Relaxed point defects in Y4C7 (P21/c)

Each is one defect in a periodic cell, named by the atoms that it adds and removes. Nearby atoms may have rearranged, and its site needn't be the most stable one. Unless it was free, the lattice is the bulk crystal's, which may come from another functional.

One interstitial Li atom (C140LiY80, charge +1), relaxed in r2SCAN:
221
Lattice="7.8684 0 12.525 5.3462 -13.7101 -6.2604 5.3462 13.7101 -6.2604" pbc="T T T"
C 8.99 1.43 -9.709
C 8.546 2.679 -9.691
C 10.793 -1.436 -9.095
C 8.021 -3.889 -8.912
Y 9.814 4.595 -8.384
Y 7.175 0.757 -7.902
Y 10.869 0.754 -7.897
Y 8.082 -6.092 -7.755
Y 8.097 7.577 -7.725
Y 9.141 -2.246 -7.272
C 7.231 2.954 -6.74
C 10.93 2.961 -6.741
C 7.724 -9.548 -6.558
C 8.148 -8.291 -6.564
C 11.443 4.163 -6.554
C 7.739 4.156 -6.546
C 8.165 5.41 -6.546
C 5.382 0.021 -6.28
C 9.08 -0.003 -6.267
C 12.792 -0.007 -6.264
C 6.68 -4.155 -5.964
C 10.402 -4.165 -5.966
C 6.687 9.541 -5.97
C 6.244 -5.408 -5.947
C 9.965 -5.417 -5.949
C 6.254 8.287 -5.947
C 7.212 -2.96 -5.79
C 10.932 -2.969 -5.789
C 7.211 10.74 -5.801
Y 5.296 -11.476 -5.27
Y 9.024 2.234 -5.258
Y 12.721 2.238 -5.26
Y 5.322 2.274 -5.272
Y 6.32 -7.615 -4.755
Y 10.028 -7.614 -4.756
Y 6.325 6.103 -4.741
Y 10.038 6.093 -4.749
Y 7.307 -0.755 -4.64
Y 10.996 -0.763 -4.638
Y 14.683 -0.76 -4.642
Y 4.564 -4.636 -4.135
Y 8.295 -4.619 -4.134
Y 12.01 -4.621 -4.13
Y 4.596 9.097 -4.128
Y 8.31 9.102 -4.132
C 6.385 -9.826 -3.613
C 6.392 3.893 -3.601
C 10.107 3.889 -3.6
C 7.343 -12.277 -3.446
C 6.909 -11.023 -3.433
C 7.353 1.443 -3.439
C 11.059 1.435 -3.444
C 14.763 1.435 -3.447
C 3.65 1.462 -3.442
C 3.202 2.71 -3.43
C 6.92 2.696 -3.423
C 10.632 2.691 -3.423
C 14.337 2.691 -3.426
C 4.518 -6.87 -3.124
C 8.235 -6.857 -3.129
C 11.949 -6.86 -3.124
C 4.53 6.858 -3.122
C 8.252 6.861 -3.119
C 5.86 -2.69 -2.852
C 9.579 -2.69 -2.844
C 13.291 -2.694 -2.837
C 5.45 -1.427 -2.838
C 9.156 -1.433 -2.834
C 12.869 -1.436 -2.83
C 5.878 11.02 -2.84
C 2.623 -3.945 -2.656
C 6.366 -3.894 -2.663
C 10.092 -3.891 -2.657
C 6.395 9.82 -2.654
C 13.799 -3.896 -2.647
C 10.113 9.821 -2.648
Y 8.173 -9.101 -2.127
Y 4.468 4.619 -2.12
Y 8.185 4.619 -2.119
Y 11.899 4.621 -2.12
Y 1.802 0.757 -1.643
Y 5.52 0.766 -1.633
Y 9.227 0.763 -1.643
Y 12.936 0.761 -1.639
Y 16.644 0.755 -1.632
Y 6.446 -6.099 -1.503
Y 10.155 -6.096 -1.5
Y 6.451 7.618 -1.496
Y 10.16 7.617 -1.5
Y 3.785 -2.231 -1.021
Y 7.489 -2.241 -1.021
Y 11.207 -2.244 -1.015
Y 14.922 -2.248 -1.011
Y 7.509 11.462 -1.01
C 9.284 -10.746 -0.488
C 1.864 2.961 -0.487
C 5.573 2.967 -0.478
C 9.286 2.971 -0.476
C 13.002 2.968 -0.474
C 9.798 -9.545 -0.298
C 6.521 -8.291 -0.303
C 10.23 -8.291 -0.298
C 6.09 4.167 -0.292
C 9.806 4.169 -0.289
C 13.517 4.168 -0.288
C 6.517 5.422 -0.302
C 10.234 5.426 -0.299
C 13.937 5.427 -0.3
C 3.722 -0.007 -0.012
C 7.436 0.001 -0.01
C 11.144 0.004 -0.013
C 14.863 0 -0.011
C 4.62 -5.423 0.308
C 8.332 -5.417 0.305
C 12.04 -5.412 0.31
C 5.046 -4.166 0.287
C 8.761 -4.161 0.288
C 12.476 -4.159 0.297
C 8.34 8.293 0.316
C 12.072 8.341 0.333
C 8.777 9.545 0.298
C 5.568 -2.967 0.465
C 9.283 -2.963 0.465
C 13.001 -2.962 0.475
C 16.712 -2.97 0.479
C 9.309 10.74 0.474
Y 11.069 -11.446 1.002
Y 3.656 2.237 0.996
Y 7.365 2.24 0.996
Y 11.078 2.232 0.989
Y 14.799 2.232 0.994
Y 8.398 -7.613 1.505
Y 12.108 -7.601 1.511
Y 8.386 6.09 1.507
Y 12.08 6.055 1.51
Y 1.928 -0.763 1.615
Y 5.638 -0.761 1.619
Y 13.075 -0.757 1.612
Y 16.782 -0.763 1.622
Y 9.347 -0.748 1.595
Y 6.663 -4.63 2.116
Y 10.377 -4.616 2.122
Y 14.095 -4.61 2.132
Y 10.361 9.074 2.148
C 8.472 -9.819 2.654
C 12.168 -9.801 2.655
C 4.749 3.885 2.652
C 8.449 3.883 2.656
C 12.151 3.877 2.656
C 15.883 3.875 2.662
C 12.693 -10.995 2.835
C 5.707 1.434 2.821
C 9.425 1.438 2.825
C 13.15 1.442 2.826
C 5.273 2.688 2.833
C 8.98 2.688 2.833
C 12.689 2.685 2.828
C 6.612 -6.854 3.138
C 10.321 -6.841 3.144
C 14.029 -6.846 3.142
C 10.311 6.838 3.144
C 14.009 6.781 3.17
C 4.252 -2.687 3.43
C 7.926 -2.688 3.401
C 11.678 -2.672 3.402
C 15.378 -2.688 3.423
C 3.816 -1.436 3.43
C 7.525 -1.423 3.433
C 11.263 -1.41 3.391
C 14.952 -1.433 3.427
C 11.652 10.999 3.427
C 11.239 12.261 3.433
C 8.447 -3.886 3.589
C 12.165 -3.878 3.616
C 12.149 9.793 3.629
Y 10.253 -9.085 4.142
Y 13.966 -9.087 4.145
Y 6.536 4.613 4.141
Y 10.234 4.596 4.147
Y 13.95 4.549 4.158
Y 3.873 0.755 4.619
Y 7.572 0.774 4.607
Y 11.325 0.784 4.609
Y 8.527 -6.083 4.769
Y 12.237 -6.092 4.765
Y 8.513 7.608 4.768
Y 12.212 7.579 4.804
Y 9.614 -2.189 5.109
Y 13.302 -2.234 5.247
Y 5.898 -2.275 5.27
Y 13.275 11.466 5.251
C 11.366 -10.743 5.78
C 7.657 2.959 5.782
C 11.368 2.957 5.779
C 11.881 -9.543 5.968
C 12.302 -8.285 5.96
C 8.165 4.162 5.974
C 11.873 4.159 5.978
C 8.591 5.418 5.97
C 12.311 5.408 5.986
C 5.811 -0.002 6.265
C 9.535 -0.031 6.28
C 10.417 -5.403 6.61
C 7.213 -4.135 6.604
C 10.812 -4.139 6.57
C 10.404 8.29 6.58
C 10.841 9.543 6.563
C 11.337 -2.926 6.731
C 7.782 -2.953 6.783
Y 9.455 2.242 7.263
Li 9.608 -2.451 7.746
Y 10.485 -7.65 7.774
Y 10.472 6.105 7.781
Y 7.615 -0.665 7.858
Y 11.552 -0.659 7.859
Y 8.667 -4.821 8.49
C 10.534 3.899 8.916
C 7.781 1.461 9.082
C 9.993 -2.735 9.726
C 9.613 -1.46 9.67
C 7.881 -0.004 12.506
